Nb2Ta2AlGa (P-6m2)

This crystal was derived from TiTaAl (P63/mmc; itself a constructed crystal) by replacing Ti by Nb, then making a 1 + 1 superlattice of Al and Ga (0001) planes.

Method
Structure relaxed by r2SCAN in the program VASP. Also run on that structure: the hybrid HSE06 (VASP). Relaxed separately: PBEsol (VASP) and the machine-learned potential SevenNet-0.

Computing times, on virtual CPUs of a shared Intel Xeon server
Method | k-points | One run
r2SCAN (VASP) | 9×9×6 | not given
PBEsol (VASP) | 9×9×6 | not given
r2SCAN+rVV10 (VASP) | 9×9×6 | not given
TASK (VASP) | 9×9×6 | not given
HSE06 (VASP) | 8×8×6 | not given
MN12-SX (VASP) | 8×8×6 | not given
SevenNet-0 | n/a | under 1 s on 1 CPU
PBEsol+DMFT (w2dynamics) | 12×12×10 | 15 min on 8 CPUs
One run is the wall time to compute the 6-atom cell from scratch, at fixed geometry with those k-points, plus any analysis of its bands, orbitals and charges, which differs between methods. HSE06 (VASP) takes its exact exchange from every second k-point along each axis. MN12-SX (VASP) takes its exact exchange from every second k-point along each axis. DMFT's k-points and times are for primitive cells, which can have fewer atoms, and one run covers its bands and all the iterations of its loop.

HSE06 tends to make a metal's bands too wide and its moments too large, so a GGA is often nearer to measurement. The density of states is a broadened average over interpolated bands, and can be 20% or more from the value at the Fermi level itself. The k-mesh alone can make changes of about 3% in the density of states, so its trend here is hardly resolved.

Structure
The crystal is hexagonal (P-6m2). Its primitive cell in extended XYZ format, in Å:
6
Lattice="4.6433 0 0 -2.3217 4.0212 0 0 0 5.4467" pbc="T T T"
Ga 0 2.681 4.085
Al 2.322 1.34 1.362
Nb 0 2.681 1.362
Nb 2.322 1.34 4.085
Ta 0 0 0.001
Ta 0 0 2.722

Properties
Property | r2SCAN | HSE06 | PBEsol | SevenNet-0
Formation energy (eV/atom) | −0.220 | n/a | −0.179 | −0.232
Volume per atom (Å³) | 16.95 | n/a | 16.63 | 17.27
Bulk modulus (GPa) | n/a | n/a | n/a | 167
Density of states within 0.4 eV of E_F (states/eV per atom) | 0.68 | 0.52 | 0.72 | n/a

It has no band gap in r2SCAN, and the states at the Fermi level are mainly Nb d and Ta d. It has none in HSE06 or MN12-SX either. Dynamical mean-field theory (PBEsol+DMFT in w2dynamics; U = 3 eV and J = 0.48 eV on Nb d) describes the paramagnet at 600 K. Such results depend on U and J. The paramagnet is a Fermi liquid. It has a mass enhancement of 1.1 and no large unscreened d moment.

Stability
At 0 K, SevenNet-0 finds no imaginary vibration in a supercell of 48 atoms.